Relaxed crystal structures

CuSn2Sb3 (Cc), relaxed in r2SCAN:
{"group": "Cc", "cell": {"a": 7.761, "b": 13.43, "c": 7.757, "beta": 109.62}, "sites": [["Cu", "4a", 0, 0.0802, 0], ["Sn", "4a", 0.0046, 0.2452, 0.5124], ["Sn", "4a", 0.0223, 0.4175, 0.0128], ["Sb", "4a", 0.3495, 0.0826, 0.1222], ["Sb", "4a", 0.3937, 0.2643, 0.6212], ["Sb", "4a", 0.4087, 0.4329, 0.1555]]}

Li2SnSe3 (Cc), relaxed in r2SCAN:
{"group": "Cc", "cell": {"a": 12.606, "b": 7.268, "c": 7.86, "beta": 120.87}, "sites": [["Li", "4a", 0, 0.0654, 0], ["Li", "4a", 0.1742, 0.4116, 0.525], ["Sn", "4a", 0.3168, 0.0852, -0.0077], ["Se", "4a", 0.1244, 0.096, 0.375], ["Se", "4a", 0.2923, 0.4153, 0.8964], ["Se", "4a", 0.456, 0.0788, 0.3807]]}
